Relaxed point defects in ZnBe3Se4 (P-43m)

Each is one defect in a periodic cell, named by the atoms that it adds and removes. Nearby atoms may have rearranged, and its site needn't be the most stable one. Unless it was free, the lattice is the bulk crystal's, which may come from another functional.

Bi in place of one Se atom (Be48BiSe63Zn16, charge -1), relaxed in r2SCAN:
128
Lattice="10.5863 10.5863 0 10.5863 0 -10.5863 0 10.5863 -10.5863" pbc="T T T"
Be 18.514 18.513 -21.155
Bi 11.984 11.983 -19.774
Se 14.534 14.533 -19.786
Se 17.26 17.259 -19.781
Se 19.752 19.752 -19.794
Be 15.875 13.235 -18.522
Be 13.236 15.873 -18.522
Be 18.523 15.879 -18.521
Be 15.881 18.523 -18.52
Be 21.167 18.529 -18.529
Be 18.53 21.166 -18.529
Se 17.273 14.491 -17.263
Se 14.492 17.272 -17.264
Se 19.78 17.264 -17.264
Se 17.265 19.78 -17.263
Se 11.98 9.149 -17.23
Se 9.149 11.981 -17.231
Se 14.522 11.976 -17.235
Se 11.976 14.526 -17.231
Be 7.941 7.94 -15.87
Be 13.222 7.921 -15.862
Zn 10.59 10.589 -15.914
Be 7.922 13.221 -15.862
Be 13.235 13.235 -15.879
Be 18.524 13.235 -15.871
Zn 15.88 15.88 -15.885
Be 13.236 18.523 -15.871
Se 11.964 6.677 -14.494
Se 9.207 9.206 -14.496
Se 14.499 9.197 -14.497
Se 6.678 11.963 -14.493
Se 11.967 11.966 -14.499
Se 17.262 11.972 -14.495
Se 9.198 14.498 -14.496
Se 14.498 14.497 -14.489
Se 19.787 14.497 -14.496
Se 11.974 17.26 -14.497
Se 17.265 17.263 -14.491
Se 14.498 19.787 -14.496
Be 13.222 5.304 -13.252
Be 5.306 13.221 -13.252
Be 7.942 5.293 -13.229
Be 5.295 7.941 -13.229
Be 10.581 7.938 -13.233
Be 15.877 7.94 -13.232
Be 7.939 10.579 -13.232
Be 13.233 10.582 -13.242
Be 18.515 10.596 -13.243
Be 10.584 13.232 -13.242
Be 15.882 13.235 -13.234
Be 21.169 13.227 -13.226
Be 7.941 15.876 -13.233
Be 13.236 15.88 -13.234
Be 10.598 18.513 -13.244
Be 13.229 21.167 -13.226
Se 11.982 3.94 -12.021
Se 9.201 6.68 -11.97
Se 14.492 6.681 -11.98
Se 6.68 9.201 -11.969
Se 11.976 9.196 -11.974
Se 17.265 9.192 -11.977
Se 3.941 11.982 -12.021
Se 9.196 11.976 -11.975
Se 14.488 11.973 -11.977
Se 19.747 11.967 -12.01
Se 6.682 14.493 -11.98
Se 11.973 14.488 -11.976
Se 17.265 14.492 -11.975
Se 9.193 17.264 -11.978
Se 14.492 17.265 -11.975
Se 11.968 19.746 -12.011
Be 7.946 2.642 -10.585
Zn 10.592 5.269 -10.592
Be 2.642 7.946 -10.585
Be 7.938 7.938 -10.586
Be 13.233 7.93 -10.583
Zn 5.27 10.592 -10.591
Zn 10.585 10.584 -10.595
Zn 15.882 10.583 -10.597
Be 7.931 13.232 -10.583
Be 13.233 13.232 -10.585
Zn 10.584 15.881 -10.597
Zn 15.879 15.879 -10.595
Se 9.159 3.945 -9.196
Se 6.676 6.676 -9.206
Se 11.969 6.672 -9.203
Se 3.947 9.158 -9.198
Se 9.202 9.201 -9.2
Se 14.495 9.199 -9.203
Se 6.673 11.968 -9.203
Se 11.969 11.967 -9.202
Se 17.262 11.967 -9.202
Se 9.2 14.494 -9.203
Se 14.494 14.493 -9.203
Se 11.968 17.26 -9.203
Be 7.923 5.304 -7.951
Be 5.305 7.923 -7.951
Be 5.297 2.646 -7.939
Be 10.499 2.719 -7.866
Be 2.646 5.295 -7.94
Be 10.584 7.93 -7.94
Be 2.719 10.495 -7.867
Be 7.93 10.582 -7.939
Be 13.233 10.58 -7.939
Be 10.583 13.232 -7.939
Se 6.677 3.905 -6.679
Se 3.905 6.676 -6.68
Se 9.192 6.68 -6.679
Se 6.681 9.191 -6.677
Se 11.974 9.194 -6.682
Se 9.194 11.973 -6.682
Se 14.489 11.972 -6.682
Se 11.973 14.488 -6.682
Be 2.647 2.646 -5.285
Zn 5.292 5.292 -5.303
Zn 10.587 5.305 -5.29
Be 7.941 7.94 -5.291
Zn 5.305 10.589 -5.29
Zn 10.584 10.583 -5.3
Zn 15.879 10.584 -5.3
Zn 10.584 15.878 -5.3
Se 3.912 3.911 -3.916
Se 6.675 6.675 -3.91
Se 9.199 9.198 -3.912
Se 11.969 11.967 -3.91
Be 2.721 2.721 -0.081
Zn 10.54 10.539 -0.054
Zn 5.306 5.306 -0.01

Bi in place of one Se atom (Be48BiSe63Zn16, atomic moments summing to 0.7 μB), relaxed in r2SCAN:
128
Lattice="10.5863 10.5863 0 10.5863 0 -10.5863 0 10.5863 -10.5863" pbc="T T T"
Be 18.519 18.519 -21.165
Bi 11.99 11.99 -19.754
Se 14.498 14.499 -19.807
Se 17.261 17.261 -19.784
Se 19.778 19.779 -19.757
Se 11.959 14.502 -17.254
Se 17.259 14.483 -17.276
Se 14.485 17.257 -17.274
Se 19.778 17.256 -17.266
Se 17.259 19.773 -17.268
Se 11.977 9.129 -17.214
Se 9.13 11.976 -17.214
Se 14.506 11.957 -17.249
Zn 10.582 10.583 -15.899
Be 13.223 13.221 -15.876
Zn 15.877 15.875 -15.891
Be 18.524 18.521 -15.875
Se 11.96 6.673 -14.495
Se 9.197 9.198 -14.497
Se 14.501 9.197 -14.485
Se 6.674 11.961 -14.497
Se 11.962 11.963 -14.495
Se 17.261 11.975 -14.495
Se 9.197 14.504 -14.487
Se 14.491 14.491 -14.502
Se 19.78 14.499 -14.51
Se 11.974 17.26 -14.497
Se 17.259 17.258 -14.5
Se 14.498 19.778 -14.51
Be 10.579 7.939 -13.231
Be 15.885 7.943 -13.226
Be 7.939 10.581 -13.231
Be 13.231 10.581 -13.234
Be 18.515 10.595 -13.244
Be 10.579 13.231 -13.234
Be 15.87 13.231 -13.235
Be 13.232 15.869 -13.235
Be 18.523 15.879 -13.236
Be 10.592 18.514 -13.244
Be 15.879 18.52 -13.236
Se 11.972 3.952 -12.045
Se 9.193 6.676 -11.976
Se 14.496 6.686 -11.974
Se 6.679 9.191 -11.98
Se 11.973 9.196 -11.975
Se 17.278 9.202 -11.97
Se 3.954 11.971 -12.044
Se 9.197 11.971 -11.972
Se 14.488 11.97 -11.973
Se 19.762 12.009 -11.995
Se 6.687 14.495 -11.979
Se 11.973 14.484 -11.976
Se 17.258 14.492 -11.982
Se 9.205 17.274 -11.966
Se 14.493 17.255 -11.979
Se 12.012 19.76 -11.998
Be 7.915 2.662 -10.57
Zn 10.586 5.282 -10.595
Be 2.663 7.914 -10.569
Be 7.939 7.939 -10.586
Be 13.23 7.937 -10.586
Zn 5.282 10.585 -10.598
Zn 10.588 10.586 -10.594
Zn 15.876 10.582 -10.596
Be 7.936 13.231 -10.587
Be 13.23 13.229 -10.583
Zn 10.585 15.871 -10.595
Zn 15.875 15.871 -10.592
Se 9.14 3.959 -9.201
Se 6.675 6.673 -9.209
Se 11.964 6.676 -9.206
Se 3.961 9.14 -9.2
Se 9.202 9.203 -9.205
Se 14.491 9.201 -9.204
Se 6.674 11.964 -9.207
Se 11.969 11.969 -9.201
Se 17.25 11.97 -9.202
Se 9.199 14.491 -9.204
Se 14.491 14.491 -9.201
Se 11.97 17.249 -9.201
Be 7.914 0.012 -7.923
Be 5.287 2.65 -7.935
Be 10.417 2.721 -7.859
Be 2.651 5.287 -7.935
Be 7.913 5.316 -7.934
Be 13.22 5.288 -7.95
Be 0.012 7.915 -7.925
Be 5.317 7.909 -7.935
Be 10.579 7.937 -7.941
Be 15.869 7.936 -7.941
Be 2.723 10.418 -7.858
Be 7.936 10.58 -7.941
Be 13.23 10.584 -7.941
Be 5.286 13.219 -7.949
Be 10.583 13.229 -7.942
Be 7.936 15.869 -7.94
Se 6.67 3.908 -6.676
Se 3.91 6.667 -6.672
Se 9.193 6.688 -6.673
Se 6.689 9.19 -6.675
Se 11.973 9.193 -6.687
Se 9.195 11.971 -6.684
Se 14.488 11.972 -6.683
Se 11.975 14.484 -6.687
Be 2.65 2.649 -5.295
Be 7.91 2.652 -5.261
Zn 5.3 5.296 -5.295
Zn 10.576 5.302 -5.292
Be 2.652 7.909 -5.261
Be 7.944 7.943 -5.28
Be 13.231 7.933 -5.299
Zn 5.306 10.574 -5.288
Zn 10.583 10.582 -5.308
Zn 15.876 10.584 -5.307
Be 7.934 13.231 -5.298
Zn 10.588 15.873 -5.308
Se 3.913 3.915 -3.921
Se 6.679 6.681 -3.902
Se 9.207 9.209 -3.902
Se 11.968 11.969 -3.923
Be 5.316 2.651 -2.677
Be 2.65 5.317 -2.675
Be 13.248 10.592 -2.678
Be 10.591 13.246 -2.676
Be 7.943 5.301 -2.64
Be 2.709 2.708 -0.181
Zn 10.453 10.454 -0.162
Zn 5.3 5.299 -0.015

Cu in place of one Zn atom (Be24CuSe32Zn7, atomic moments summing to 0.8 μB), loosely relaxed in r2SCAN:
64
Lattice="10.5863 0 0 0 10.5863 0 0 0 10.5863" pbc="T T T"
Be 7.943 2.65 0.025
Be 7.941 7.93 0.016
Cu 0.015 10.554 0.001
Se 1.352 1.424 1.33
Se 6.672 1.385 1.394
Se 3.914 3.918 1.388
Se 9.2 3.927 1.39
Se 1.384 6.679 1.387
Se 6.666 6.673 1.39
Se 3.905 9.206 1.377
Se 9.191 9.211 1.365
Be 5.286 2.649 2.648
Be 10.573 2.647 2.639
Be 2.648 5.299 2.649
Be 5.287 7.944 2.647
Be 10.572 7.947 2.628
Be 2.608 10.58 2.607
Be 7.95 10.578 2.636
Be 7.935 5.303 2.654
Se 3.885 1.38 3.89
Se 9.199 1.384 3.911
Se 1.392 3.898 3.897
Se 6.686 3.898 3.909
Se 3.908 6.683 3.912
Se 9.202 6.683 3.913
Se 1.385 9.192 3.895
Se 6.684 9.197 3.904
Be 2.646 2.649 5.299
Be 7.947 2.643 5.303
Zn 0.012 5.286 5.286
Zn 5.302 5.29 5.284
Be 2.648 7.943 5.299
Be 7.941 7.943 5.302
Zn 0.008 10.581 5.285
Zn 5.301 10.58 5.285
Se 1.388 1.384 6.676
Se 6.697 1.379 6.701
Se 3.915 3.913 6.678
Se 9.205 3.909 6.685
Se 1.384 6.681 6.675
Se 6.677 6.679 6.679
Se 3.913 9.208 6.676
Se 9.21 9.202 6.685
Be 0.019 2.647 7.95
Be 5.291 2.645 7.947
Be 2.653 5.306 7.936
Be 7.942 5.299 7.945
Be 5.289 7.94 7.94
Be 0.012 7.944 7.958
Be 2.641 10.58 7.951
Be 7.976 10.573 7.98
Se 3.912 1.385 9.204
Se 1.398 3.918 9.194
Se 6.692 3.897 9.197
Se 3.913 6.679 9.204
Se 9.201 6.679 9.205
Se 1.391 9.206 9.198
Se 6.689 9.188 9.202
Se 9.245 1.406 9.254
Be 2.656 2.661 10.578
Zn 0.008 5.294 10.581
Zn 5.302 5.286 10.579
Be 2.636 7.944 10.579
Zn 5.304 10.582 10.58

Cu in place of one Zn atom (Be48CuSe64Zn15, charge -1), relaxed in r2SCAN:
128
Lattice="10.5863 10.5863 0 10.5863 0 -10.5863 0 10.5863 -10.5863" pbc="T T T"
Be 13.205 13.205 -21.137
Be 18.554 18.554 -21.137
Se 11.946 11.949 -19.811
Se 14.492 14.495 -19.785
Se 17.265 17.267 -19.785
Se 19.811 19.813 -19.811
Be 13.203 10.617 -18.555
Be 10.615 13.205 -18.554
Be 21.142 18.556 -18.555
Be 18.555 21.144 -18.554
Be 15.872 13.238 -18.52
Be 13.237 15.875 -18.52
Be 18.522 15.887 -18.52
Be 15.884 18.522 -18.52
Se 11.972 9.201 -17.278
Se 9.201 11.972 -17.275
Se 14.487 11.976 -17.268
Se 11.979 14.487 -17.27
Se 17.271 14.489 -17.266
Se 14.492 17.267 -17.262
Se 19.783 17.272 -17.268
Se 17.272 19.781 -17.271
Be 13.222 7.951 -15.88
Zn 10.586 10.587 -15.896
Be 7.949 13.224 -15.881
Be 13.237 13.237 -15.879
Be 18.523 13.236 -15.865
Zn 10.597 15.877 -15.886
Zn 15.882 15.877 -15.885
Be 13.236 18.523 -15.866
Be 18.522 18.522 -15.879
Zn 15.882 21.162 -15.886
Se 11.966 6.678 -14.494
Se 9.201 9.204 -14.497
Se 14.495 9.207 -14.494
Se 6.676 11.968 -14.493
Se 11.969 11.972 -14.497
Se 17.265 11.971 -14.49
Se 9.205 14.496 -14.494
Se 14.495 14.497 -14.492
Se 19.788 14.495 -14.49
Se 11.97 17.267 -14.49
Se 17.262 17.264 -14.492
Se 14.492 19.79 -14.49
Be 13.223 5.288 -13.222
Be 10.581 7.94 -13.232
Be 15.885 7.95 -13.222
Be 7.939 10.583 -13.231
Be 13.233 10.592 -13.232
Be 18.555 10.616 -13.203
Be 5.286 13.225 -13.223
Be 10.589 13.234 -13.231
Be 15.886 13.236 -13.234
Be 21.143 13.205 -13.203
Be 7.948 15.887 -13.223
Be 13.237 15.888 -13.234
Be 18.523 15.874 -13.234
Be 15.871 18.523 -13.235
Be 10.613 18.555 -13.203
Be 13.204 21.146 -13.203
Se 11.974 3.895 -11.971
Se 9.198 6.679 -11.971
Se 14.491 6.682 -11.967
Se 6.679 9.197 -11.975
Se 11.976 9.197 -11.974
Se 17.278 9.199 -11.972
Se 3.896 11.973 -11.969
Se 9.199 11.974 -11.97
Se 14.494 11.975 -11.971
Se 19.807 11.952 -11.951
Se 6.684 14.49 -11.971
Se 11.976 14.494 -11.975
Se 17.273 14.486 -11.975
Se 9.2 17.276 -11.969
Se 14.486 17.273 -11.971
Se 11.952 19.807 -11.953
Zn 10.589 5.284 -10.593
Be 7.938 7.94 -10.584
Be 13.233 7.94 -10.575
Zn 5.286 10.588 -10.595
Zn 10.588 10.585 -10.593
Zn 15.889 10.584 -10.593
Be 7.939 13.234 -10.575
Be 13.233 13.234 -10.584
Be 18.556 13.203 -10.609
Zn 5.295 15.878 -10.584
Zn 10.585 15.887 -10.595
Zn 15.88 15.879 -10.606
Be 13.201 18.558 -10.609
Se 9.206 3.902 -9.204
Se 6.676 6.678 -9.204
Se 11.97 6.674 -9.2
Se 3.9 9.208 -9.205
Se 9.203 9.205 -9.201
Se 14.499 9.203 -9.2
Se 6.672 11.972 -9.2
Se 11.968 11.97 -9.2
Se 17.271 11.967 -9.204
Se 9.2 14.501 -9.2
Se 14.495 14.497 -9.204
Se 11.965 17.272 -9.205
Be 7.949 5.288 -7.949
Be 10.59 7.94 -7.938
Be 5.286 7.95 -7.948
Be 7.938 10.592 -7.938
Be 13.233 10.583 -7.938
Be 10.581 13.234 -7.938
Be 15.885 13.224 -7.948
Be 13.223 15.887 -7.948
Se 6.686 3.901 -6.685
Se 3.9 6.687 -6.683
Se 9.202 6.682 -6.679
Se 6.683 9.2 -6.682
Se 11.977 9.196 -6.677
Se 9.197 11.975 -6.675
Se 14.491 11.971 -6.679
Se 11.973 14.49 -6.682
Zn 5.293 5.293 -5.301
Be 7.949 7.95 -5.281
Zn 5.293 10.596 -5.301
Zn 10.588 10.585 -5.293
Be 13.223 13.224 -5.281
Zn 10.577 15.88 -5.301
Se 3.905 3.908 -3.905
Se 6.679 6.682 -3.905
Se 9.205 9.207 -3.899
Se 11.966 11.967 -3.899
Cu 10.586 10.587 -0.014

Sb in place of one Se atom (Be24SbSe31Zn8, charge +1, atomic moments summing to 1.2 μB), relaxed in r2SCAN:
64
Lattice="10.5863 0 0 0 10.5863 0 0 0 10.5863" pbc="T T T"
Be 7.923 2.667 0.024
Zn 10.583 5.29 0.003
Be 2.651 7.914 0.002
Sb 1.343 1.442 1.439
Se 6.671 1.388 1.385
Se 3.896 3.909 1.387
Se 9.148 3.964 1.394
Se 1.377 6.68 1.382
Se 6.674 6.679 1.386
Se 3.959 9.15 1.364
Se 9.192 9.207 1.41
Be 5.301 2.647 2.642
Be 7.923 0.027 2.664
Be 2.62 5.312 2.658
Be 7.913 5.321 2.663
Be 5.311 7.913 2.656
Be 10.579 7.921 2.651
Be 2.808 10.406 2.732
Be 10.436 2.76 2.758
Se 3.898 1.39 3.905
Se 1.374 3.941 3.938
Se 6.667 3.908 3.905
Se 3.905 6.674 3.911
Se 9.19 6.688 3.919
Se 1.381 9.182 3.909
Se 6.685 9.193 3.9
Se 9.148 1.397 3.961
Zn 10.583 0.006 5.287
Be 2.62 2.661 5.308
Be 7.913 2.665 5.318
Zn 5.299 5.295 5.293
Zn 10.571 5.315 5.311
Be 2.662 7.923 5.308
Be 7.94 7.948 5.307
Zn 5.314 10.566 5.292
Se 1.376 1.385 6.676
Se 6.673 1.389 6.676
Se 3.905 3.914 6.671
Se 9.19 3.922 6.684
Se 1.384 6.683 6.68
Se 6.676 6.683 6.679
Se 3.912 9.199 6.668
Se 9.207 9.208 6.681
Be 2.651 0.004 7.911
Be 5.312 2.66 7.911
Be 10.579 2.655 7.918
Be 2.662 5.311 7.921
Be 7.94 5.31 7.944
Be 5.299 7.939 7.937
Be 10.583 7.932 7.929
Be 7.936 10.578 7.931
Se 3.96 1.366 9.146
Se 9.191 1.414 9.203
Se 1.381 3.912 9.178
Se 6.686 3.903 9.19
Se 3.912 6.671 9.197
Se 9.207 6.684 9.205
Se 1.421 9.171 9.168
Se 6.692 9.193 9.19
Be 2.808 2.732 10.402
Zn 10.501 10.454 10.449
Zn 5.314 5.294 10.563
Be 7.936 7.935 10.575
Zn 5.318 10.579 10.576

Sb in place of one Se atom (Be24SbSe31Zn8, charge +3), relaxed in r2SCAN:
64
Lattice="10.5863 0 0 0 10.5863 0 0 0 10.5863" pbc="T T T"
Zn 10.582 5.308 0.021
Be 2.66 7.906 0.021
Be 7.925 2.682 0.054
Se 6.676 1.394 1.394
Se 3.846 3.871 1.396
Se 9.159 3.97 1.404
Se 1.375 6.691 1.392
Se 6.679 6.672 1.399
Se 3.977 9.139 1.363
Se 9.212 9.238 1.446
Sb 1.454 1.522 1.515
Be 5.323 2.646 2.645
Be 7.924 0.054 2.682
Be 2.598 5.328 2.673
Be 7.922 5.32 2.681
Be 0.006 7.913 2.669
Be 5.336 7.907 2.674
Be 10.434 2.781 2.784
Be 2.856 10.312 2.763
Se 3.848 1.398 3.873
Se 6.663 3.916 3.914
Se 3.903 6.676 3.912
Se 9.186 6.697 3.93
Se 1.372 9.193 3.922
Se 6.689 9.203 3.905
Se 9.159 1.406 3.969
Se 1.371 3.96 3.96
Zn 10.582 0.022 5.308
Be 2.599 2.674 5.33
Be 7.921 2.681 5.32
Zn 5.314 5.307 5.306
Zn 10.553 5.335 5.334
Be 2.691 7.912 5.326
Be 7.954 7.956 5.321
Zn 5.329 10.548 5.307
Se 1.376 1.392 6.69
Se 6.68 1.401 6.671
Se 3.904 3.915 6.675
Se 9.186 3.931 6.696
Se 1.379 6.692 6.692
Se 6.682 6.692 6.689
Se 3.911 9.202 6.673
Se 9.217 9.214 6.696
Be 2.662 0.022 7.903
Be 0.005 2.668 7.912
Be 5.338 2.674 7.906
Be 2.692 5.325 7.914
Be 0.01 7.944 7.944
Be 5.323 7.944 7.943
Be 7.941 10.562 7.934
Be 7.953 5.32 7.955
Se 3.982 1.363 9.132
Se 9.21 1.447 9.234
Se 1.371 3.921 9.191
Se 6.69 3.906 9.203
Se 3.911 6.676 9.203
Se 9.216 6.696 9.213
Se 1.458 9.194 9.191
Se 6.704 9.199 9.2
Be 2.854 2.753 10.31
Zn 10.457 10.397 10.394
Zn 5.329 5.307 10.547
Zn 5.338 -0.001 10.584
Be 7.943 7.936 10.563

Sb in place of one Se atom (Be24SbSe31Zn8, charge +2, atomic moments summing to 0.6 μB), relaxed in r2SCAN:
64
Lattice="10.5863 0 0 0 10.5863 0 0 0 10.5863" pbc="T T T"
Be 7.913 2.68 0.04
Zn 10.582 5.295 -0.001
Be 2.656 7.903 0.007
Se 6.662 1.393 1.381
Se 3.857 3.885 1.379
Se 9.149 3.971 1.392
Se 1.372 6.681 1.381
Se 6.669 6.678 1.385
Se 3.966 9.135 1.354
Se 9.206 9.228 1.438
Sb 1.442 1.512 1.499
Be 5.296 2.645 2.631
Be 7.91 0.049 2.671
Be 2.609 5.322 2.659
Be 7.906 5.318 2.664
Be 5.313 7.911 2.658
Be 10.584 7.905 2.665
Be 2.785 10.333 2.717
Be 10.414 2.765 2.759
Se 3.851 1.392 3.868
Se 1.366 3.947 3.932
Se 6.653 3.907 3.897
Se 3.905 6.672 3.908
Se 9.175 6.689 3.918
Se 1.373 9.164 3.922
Se 6.679 9.202 3.894
Se 9.145 1.401 3.961
Zn 10.58 0.01 5.284
Be 2.603 2.67 5.309
Be 7.907 2.675 5.309
Zn 5.301 5.299 5.291
Zn 10.551 5.326 5.313
Be 2.664 7.913 5.31
Be 7.937 7.955 5.308
Zn 5.305 10.559 5.286
Se 1.372 1.39 6.671
Se 6.668 1.398 6.666
Se 3.901 3.915 6.659
Se 9.177 3.929 6.68
Se 1.38 6.686 6.677
Se 6.674 6.69 6.675
Se 3.909 9.199 6.663
Se 9.21 9.213 6.683
Be 2.66 0.019 7.892
Be 0 2.674 7.897
Be 5.312 2.67 7.899
Be 2.667 5.32 7.905
Be 7.936 5.318 7.941
Be 5.304 7.942 7.932
Be 10.583 7.933 7.925
Be 7.929 10.565 7.921
Se 3.968 1.368 9.126
Se 9.206 1.448 9.218
Se 1.374 3.934 9.153
Se 6.684 3.902 9.189
Se 3.911 6.675 9.19
Se 9.208 6.693 9.203
Se 1.444 9.189 9.176
Se 6.693 9.202 9.191
Be 2.785 2.727 10.329
Zn 10.427 10.385 10.375
Zn 5.311 5.297 10.546
Be 7.93 7.932 10.557
Zn 5.313 10.583 10.573

Sb in place of one Se atom (Be48SbSe63Zn16, charge -1), relaxed in r2SCAN:
128
Lattice="10.5863 10.5863 0 10.5863 0 -10.5863 0 10.5863 -10.5863" pbc="T T T"
Be 18.519 18.518 -21.156
Sb 11.976 11.975 -19.784
Se 14.527 14.526 -19.785
Se 17.262 17.26 -19.784
Se 19.762 19.761 -19.799
Be 10.582 7.947 -18.53
Be 15.874 13.236 -18.521
Be 13.237 15.872 -18.521
Be 18.524 15.88 -18.522
Be 15.882 18.523 -18.521
Be 18.534 21.165 -18.529
Se 17.274 14.492 -17.263
Se 14.493 17.273 -17.264
Se 19.781 17.266 -17.266
Se 17.267 19.781 -17.264
Se 11.98 9.158 -17.238
Se 9.158 11.98 -17.239
Se 14.516 11.978 -17.242
Se 11.978 14.519 -17.238
Be 7.942 7.94 -15.871
Be 13.222 7.926 -15.867
Zn 10.589 10.588 -15.913
Be 7.927 13.22 -15.867
Be 13.236 13.236 -15.88
Be 18.524 13.234 -15.871
Zn 15.88 15.879 -15.885
Be 13.236 18.523 -15.871
Se 11.966 6.677 -14.494
Se 9.207 9.206 -14.496
Se 14.499 9.198 -14.497
Se 6.678 11.964 -14.494
Se 11.968 11.966 -14.5
Se 17.262 11.97 -14.496
Se 9.199 14.497 -14.497
Se 14.498 14.497 -14.489
Se 19.788 14.496 -14.496
Se 11.973 17.259 -14.497
Se 17.266 17.263 -14.492
Se 14.498 19.786 -14.496
Be 10.583 2.642 -13.224
Be 7.942 5.293 -13.23
Be 13.222 5.3 -13.247
Be 5.296 7.94 -13.23
Be 10.581 7.938 -13.233
Be 15.877 7.94 -13.232
Be 2.644 10.581 -13.224
Be 7.939 10.579 -13.233
Be 13.232 10.583 -13.241
Be 18.518 10.595 -13.241
Be 5.302 13.221 -13.247
Be 10.586 13.231 -13.241
Be 15.883 13.235 -13.234
Be 7.941 15.875 -13.233
Be 13.236 15.88 -13.234
Be 10.597 18.516 -13.242
Se 11.982 3.933 -12.012
Se 9.201 6.68 -11.97
Se 14.492 6.681 -11.979
Se 6.681 9.201 -11.969
Se 11.976 9.196 -11.974
Se 17.265 9.192 -11.977
Se 3.934 11.982 -12.013
Se 9.196 11.976 -11.975
Se 14.489 11.972 -11.976
Se 19.754 11.965 -12.005
Se 6.681 14.493 -11.979
Se 11.974 14.488 -11.976
Se 17.266 14.491 -11.975
Se 9.193 17.264 -11.978
Se 14.491 17.266 -11.976
Se 11.966 19.753 -12.005
Be 7.949 2.642 -10.585
Zn 10.591 5.269 -10.592
Be 2.643 7.948 -10.585
Be 7.939 7.937 -10.586
Be 13.233 7.931 -10.582
Zn 5.271 10.591 -10.592
Zn 10.584 10.584 -10.595
Zn 15.883 10.584 -10.596
Be 7.931 13.232 -10.583
Be 13.233 13.232 -10.585
Zn 10.585 15.881 -10.596
Zn 15.88 15.879 -10.596
Se 9.167 3.938 -9.197
Se 6.677 6.676 -9.205
Se 11.969 6.671 -9.203
Se 3.94 9.166 -9.198
Se 9.202 9.201 -9.2
Se 14.496 9.2 -9.203
Se 6.673 11.968 -9.203
Se 11.969 11.967 -9.202
Se 17.264 11.967 -9.203
Se 9.201 14.494 -9.203
Se 14.495 14.493 -9.203
Se 11.969 17.261 -9.203
Be 7.928 5.299 -7.952
Be 5.301 7.927 -7.952
Be 5.298 2.645 -7.94
Be 10.533 2.69 -7.896
Be 2.646 5.295 -7.94
Be 10.586 7.93 -7.94
Be 2.689 10.529 -7.897
Be 7.931 10.583 -7.94
Be 13.233 10.581 -7.939
Be 10.583 13.232 -7.939
Se 6.678 3.904 -6.68
Se 3.905 6.677 -6.681
Se 9.193 6.68 -6.68
Se 6.681 9.193 -6.678
Se 11.974 9.194 -6.681
Se 9.195 11.973 -6.682
Se 14.49 11.972 -6.682
Se 11.974 14.488 -6.681
Be 2.647 2.645 -5.285
Zn 5.292 5.292 -5.304
Zn 10.589 5.3 -5.294
Be 7.941 7.939 -5.292
Zn 5.299 10.59 -5.295
Zn 10.585 10.584 -5.299
Zn 15.881 10.583 -5.3
Zn 10.584 15.879 -5.3
Se 3.912 3.911 -3.915
Se 6.676 6.675 -3.91
Se 9.199 9.198 -3.912
Se 11.969 11.967 -3.909
Be 2.693 2.693 -0.048
Zn 5.302 5.302 -0.007
Zn 10.566 10.565 -0.037
